Relaxed surfaces of Ti8C4N (R-3m)

Miller indices refer to the conventional cell with roughly a = 6.1 Å, c = 14.7 Å. A slab's termination, or an adsorbate's site, needn't be the most stable one. Unless it was free, the lattice is the bulk crystal's, which may come from another functional.

A (01-12) slab with N added as an adsorbate (C8N3Ti16), relaxed in RPBE with the first 13 atoms held:
27
Lattice="6.0918 0 0 0 6.1563 0 0 0 21.3008" pbc="T T F"
C 6.064 0 6.1
C 0.027 3.078 6.083
N 3.096 3.078 6.097
Ti 1.497 1.602 6.248
Ti 4.649 1.614 6.246
Ti 4.649 4.542 6.246
Ti 1.497 4.555 6.248
Ti 0.115 0 8.331
C 1.555 1.539 8.324
Ti 0.098 3.078 8.277
Ti 2.995 3.078 8.316
C 1.555 4.617 8.324
Ti 3.013 0 8.371
Ti 1.65 4.665 10.432
Ti 1.645 1.502 10.481
Ti 4.617 1.488 10.485
C 3.151 3.083 10.452
N 0.061 6.143 10.47
C 3.124 6.149 10.479
Ti 4.616 4.66 10.563
Ti 0.04 0.063 12.495
Ti 3.175 3.003 12.52
Ti 3.187 0.074 12.572
Ti 0.026 2.981 12.635
C 4.662 1.536 12.7
N 1.596 1.559 12.729
C 4.686 4.604 12.725

A (0001) slab with N added as an adsorbate (C16N5Ti32), relaxed in RPBE with the first 35 atoms held:
53
Lattice="6.1563 0 0 0 10.663 0 0 0 24.5948" pbc="T T F"
N 0 0.007 6.331
Ti 1.445 0.834 7.374
Ti 4.711 0.834 7.374
Ti 0 3.573 7.42
Ti 3.078 8.862 7.419
Ti 0 9.001 7.365
Ti 3.078 3.5 7.46
Ti 1.493 6.248 7.466
Ti 4.664 6.248 7.466
C 1.546 4.442 8.534
C 4.61 4.442 8.534
C 3.078 7.11 8.537
C 0 1.772 8.565
C 3.078 1.784 8.561
C 0 7.108 8.617
C 1.542 9.777 8.562
C 4.615 9.777 8.562
Ti 3.078 5.338 9.716
Ti 3.078 10.612 9.747
Ti 1.488 2.686 9.766
Ti 4.668 2.686 9.766
Ti 0 5.263 9.786
Ti 1.584 8.034 9.772
Ti 4.572 8.034 9.772
Ti 0 10.659 9.796
N 0 3.539 11.047
N 3.078 8.901 11.048
Ti 0 1.828 12.348
Ti 3.078 1.782 12.299
Ti 1.494 4.406 12.323
Ti 4.663 4.406 12.323
Ti 3.078 7.177 12.309
Ti 1.59 9.754 12.329
Ti 4.566 9.754 12.329
Ti 0 7.102 12.379
C 3.078 0 13.545
C 1.535 2.659 13.535
C 4.622 2.659 13.535
C 3.078 5.336 13.471
C 1.522 7.994 13.539
C 4.634 7.994 13.539
C 0 10.653 13.527
C 0 5.327 13.573
Ti 0 8.959 14.622
Ti 1.642 0.931 14.727
Ti 4.514 0.931 14.727
Ti 3.078 3.418 14.721
Ti 0 3.592 14.664
Ti 1.658 6.238 14.713
Ti 4.499 6.238 14.713
Ti 3.078 8.725 14.759
N 3.078 1.771 15.777
N 3.078 7.064 15.784

A (0001) slab with N added as an adsorbate (C16N5Ti32), relaxed in RPBE with the first 35 atoms held:
53
Lattice="6.1563 0 0 0 10.663 0 0 0 24.5948" pbc="T T F"
N 0 0.007 6.331
Ti 1.445 0.834 7.374
Ti 4.711 0.834 7.374
Ti 0 3.573 7.42
Ti 3.078 8.862 7.419
Ti 0 9.001 7.365
Ti 3.078 3.5 7.46
Ti 1.493 6.248 7.466
Ti 4.664 6.248 7.466
C 1.546 4.442 8.534
C 4.61 4.442 8.534
C 3.078 7.11 8.537
C 0 1.772 8.565
C 3.078 1.784 8.561
C 0 7.108 8.617
C 1.542 9.777 8.562
C 4.615 9.777 8.562
Ti 3.078 5.338 9.716
Ti 3.078 10.612 9.747
Ti 1.488 2.686 9.766
Ti 4.668 2.686 9.766
Ti 0 5.263 9.786
Ti 1.584 8.034 9.772
Ti 4.572 8.034 9.772
Ti 0 10.659 9.796
N 0 3.539 11.047
N 3.078 8.901 11.048
Ti 0 1.828 12.348
Ti 3.078 1.782 12.299
Ti 1.494 4.406 12.323
Ti 4.663 4.406 12.323
Ti 3.078 7.177 12.309
Ti 1.59 9.754 12.329
Ti 4.566 9.754 12.329
Ti 0 7.102 12.379
C 1.527 7.994 13.366
C 3.071 0.007 13.539
C 1.539 2.674 13.531
C 4.619 2.66 13.532
C 3.082 5.335 13.49
C 6.154 5.333 13.57
C 4.622 7.968 13.592
C 0.009 10.658 13.574
Ti 4.57 6.154 14.606
Ti 4.515 0.941 14.719
Ti 1.631 0.967 14.702
Ti 3.087 3.449 14.735
Ti 6.148 3.573 14.674
Ti 1.569 6.316 14.708
Ti 2.975 8.807 14.709
Ti 0.077 8.864 14.679
N 3.08 1.776 15.764
N 1.52 8.008 15.782

A (01-12) slab with H added as an adsorbate (C8HN2Ti16), relaxed in RPBE with the first 13 atoms held:
27
Lattice="6.0918 0 0 0 6.1563 0 0 0 21.3008" pbc="T T F"
C 4.656 1.545 6.047
C 4.656 4.611 6.047
Ti 3.227 0 6.207
Ti 6.05 3.078 6.191
Ti 6.082 0 6.283
Ti 3.212 3.078 6.251
N 0.065 0 8.312
C 3.111 0 8.312
Ti 4.598 1.492 8.253
C 3.111 3.078 8.312
Ti 4.598 4.664 8.253
Ti 1.623 1.492 8.371
Ti 1.623 4.664 8.371
Ti 0.103 0 10.442
Ti 2.99 0 10.437
C 1.543 1.543 10.471
Ti 0.077 3.078 10.5
Ti 2.991 3.078 10.454
C 1.542 4.614 10.47
Ti 1.465 1.611 12.538
Ti 4.639 1.624 12.516
Ti 1.465 4.546 12.538
Ti 4.638 4.531 12.517
H 3.014 0.001 12.553
C 6.042 0 12.703
C 0.005 3.078 12.703
N 3.078 3.078 12.698

A (01-12) slab with H added as an adsorbate (C8HN2Ti16), relaxed in RPBE with the first 13 atoms held:
27
Lattice="6.0918 0 0 0 6.1563 0 0 0 21.3008" pbc="T T F"
C 6.064 0 6.1
C 0.027 3.078 6.083
N 3.096 3.078 6.097
Ti 1.497 1.602 6.248
Ti 4.649 1.614 6.246
Ti 4.649 4.542 6.246
Ti 1.497 4.555 6.248
Ti 0.115 0 8.331
C 1.555 1.539 8.324
Ti 0.098 3.078 8.277
Ti 2.995 3.078 8.316
C 1.555 4.617 8.324
Ti 3.013 0 8.371
Ti 1.635 1.497 10.428
Ti 1.637 4.661 10.439
N 0.069 0.002 10.455
C 3.122 0 10.473
Ti 4.616 1.501 10.51
C 3.131 3.078 10.454
Ti 4.618 4.66 10.513
Ti 3.244 3.087 12.532
Ti 6.089 6.149 12.497
H 1.611 1.517 12.62
Ti 6.071 3.086 12.561
Ti 3.255 6.147 12.574
C 4.677 1.544 12.737
C 4.675 4.616 12.73
